Relaxed structures: NiPo

In NiPo, one Ni atom in 16 was replaced by Mn, Zn or Au. All runs used one cell of 32 atoms, in which the atoms and the lattice relaxed.

NiPo (P63/mmc), relaxed in PBEsol:
{"group": "P6_3/mmc", "cell": {"a": 4.148, "c": 5.259}, "sites": [["Ni", "2a", 0, 0, 0], ["Po", "2c", "1/3", "2/3", 0.25]]}

NiPo (P63/mmc), relaxed in HSE06:
{"group": "P6_3/mmc", "cell": {"a": 4.125, "c": 5.385}, "sites": [["Ni", "2a", 0, 0, 0], ["Po", "2d", "1/3", "2/3", 0.75]]}

NiPo (P63/mmc), relaxed in HSE12:
{"group": "P6_3/mmc", "cell": {"a": 4.111, "c": 5.39}, "sites": [["Ni", "2a", 0, 0, 0], ["Po", "2d", "1/3", "2/3", 0.75]]}

Mn substituting for Ni in NiPo (P63/mmc), 1 in 16, spin-polarized, relaxed in r2SCAN:
{"group": "P-3m1", "cell": {"a": 8.385, "c": 10.787}, "sites": [["Mn", "1a", 0, 0, 0], ["Ni", "1b", 0, 0, 0.5], ["Ni", "2c", 0, 0, 0.2476], ["Ni", "3e", 0, 0.5, 0], ["Ni", "3f", 0, 0.5, 0.5], ["Ni", "6i", 0.0016, 0.5008, 0.7479], ["Po", "2d", "1/3", "2/3", 0.3839], ["Po", "2d", "1/3", "2/3", 0.875], ["Po", "6i", 0.1663, 0.3325, 0.6254], ["Po", "6i", 0.1719, 0.3437, 0.1304]]}

Mn substituting for Ni in NiPo (P63/mmc), 1 in 16, spin-polarized, relaxed in PBEsol:
{"group": "P-3m1", "cell": {"a": 8.337, "c": 10.512}, "sites": [["Mn", "1a", 0, 0, 0], ["Ni", "1b", 0, 0, 0.5], ["Ni", "2c", 0, 0, 0.2474], ["Ni", "3e", 0, 0.5, 0], ["Ni", "3f", 0, 0.5, 0.5], ["Ni", "6i", 0.0013, 0.5007, 0.7494], ["Po", "2d", "1/3", "2/3", 0.3802], ["Po", "2d", "1/3", "2/3", 0.8747], ["Po", "6i", 0.1663, 0.3326, 0.625], ["Po", "6i", 0.1697, 0.3394, 0.1275]]}

Zn substituting for Ni in NiPo (P63/mmc), 1 in 16, relaxed in r2SCAN:
{"group": "P-3m1", "cell": {"a": 8.402, "c": 10.731}, "sites": [["Ni", "1b", 0, 0, 0.5], ["Ni", "2c", 0, 0, 0.2373], ["Ni", "3e", 0, 0.5, 0], ["Ni", "3f", 0, 0.5, 0.5], ["Ni", "6i", 0, 0.5, 0.7464], ["Po", "2d", "1/3", "2/3", 0.3859], ["Po", "2d", "1/3", "2/3", 0.8728], ["Po", "6i", 0.1652, 0.3304, 0.6266], ["Po", "6i", 0.1741, 0.3482, 0.13], ["Zn", "1a", 0, 0, 0]]}

Zn substituting for Ni in NiPo (P63/mmc), 1 in 16, relaxed in PBEsol:
{"group": "P-3m1", "cell": {"a": 8.364, "c": 10.497}, "sites": [["Ni", "1b", 0, 0, 0.5], ["Ni", "2c", 0, 0, 0.2399], ["Ni", "3e", 0, 0.5, 0], ["Ni", "3f", 0, 0.5, 0.5], ["Ni", "6i", 0.0001, 0.5, 0.2531], ["Po", "2d", "1/3", "2/3", 0.3846], ["Po", "2d", "1/3", "2/3", 0.8726], ["Po", "6i", 0.1654, 0.3309, 0.6263], ["Po", "6i", 0.1739, 0.3478, 0.1301], ["Zn", "1a", 0, 0, 0]]}

Au substituting for Ni in NiPo (P63/mmc), 1 in 16, relaxed in r2SCAN:
{"group": "P-3m1", "cell": {"a": 8.409, "c": 10.772}, "sites": [["Au", "1a", 0, 0, 0], ["Ni", "1b", 0, 0, 0.5], ["Ni", "2c", 0, 0, 0.2511], ["Ni", "3e", 0, 0.5, 0], ["Ni", "3f", 0, 0.5, 0.5], ["Ni", "6i", 0.0009, 0.5005, 0.2537], ["Po", "2d", "1/3", "2/3", 0.3829], ["Po", "2d", "1/3", "2/3", 0.8733], ["Po", "6i", 0.1661, 0.3322, 0.6254], ["Po", "6i", 0.175, 0.35, 0.1316]]}

Au substituting for Ni in NiPo (P63/mmc), 1 in 16, relaxed in PBEsol:
{"group": "P-3m1", "cell": {"a": 8.37, "c": 10.543}, "sites": [["Au", "1a", 0, 0, 0], ["Ni", "1b", 0, 0, 0.5], ["Ni", "2c", 0, 0, 0.252], ["Ni", "3e", 0, 0.5, 0], ["Ni", "3f", 0, 0.5, 0.5], ["Ni", "6i", 0.0001, 0.5, 0.7467], ["Po", "2d", "1/3", "2/3", 0.3823], ["Po", "2d", "1/3", "2/3", 0.8731], ["Po", "6i", 0.1662, 0.3324, 0.6252], ["Po", "6i", 0.175, 0.3499, 0.1316]]}

Au substituting for Ni in NiPo (P63/mmc), 1 in 16, relaxed in HSE06:
{"group": "P-3m1", "cell": {"a": 8.331, "c": 10.788}, "sites": [["Au", "1a", 0, 0, 0], ["Ni", "1b", 0, 0, 0.5], ["Ni", "2c", 0, 0, 0.2503], ["Ni", "3e", 0, 0.5, 0], ["Ni", "3f", 0, 0.5, 0.5], ["Ni", "6i", 0.0005, 0.5002, 0.2539], ["Po", "2d", "1/3", "2/3", 0.3837], ["Po", "2d", "1/3", "2/3", 0.8743], ["Po", "6i", 0.166, 0.332, 0.6256], ["Po", "6i", 0.1753, 0.3506, 0.1322]]}

Au substituting for Ni in NiPo (P63/mmc), 1 in 16, relaxed in HSE12:
{"group": "P-3m1", "cell": {"a": 8.304, "c": 10.797}, "sites": [["Au", "1a", 0, 0, 0], ["Ni", "1b", 0, 0, 0.5], ["Ni", "2c", 0, 0, 0.25], ["Ni", "3e", 0, 0.5, 0], ["Ni", "3f", 0, 0.5, 0.5], ["Ni", "6i", 0.0005, 0.5003, 0.2541], ["Po", "2d", "1/3", "2/3", 0.3847], ["Po", "2d", "1/3", "2/3", 0.8749], ["Po", "6i", 0.1659, 0.3317, 0.6258], ["Po", "6i", 0.1755, 0.3511, 0.1324]]}
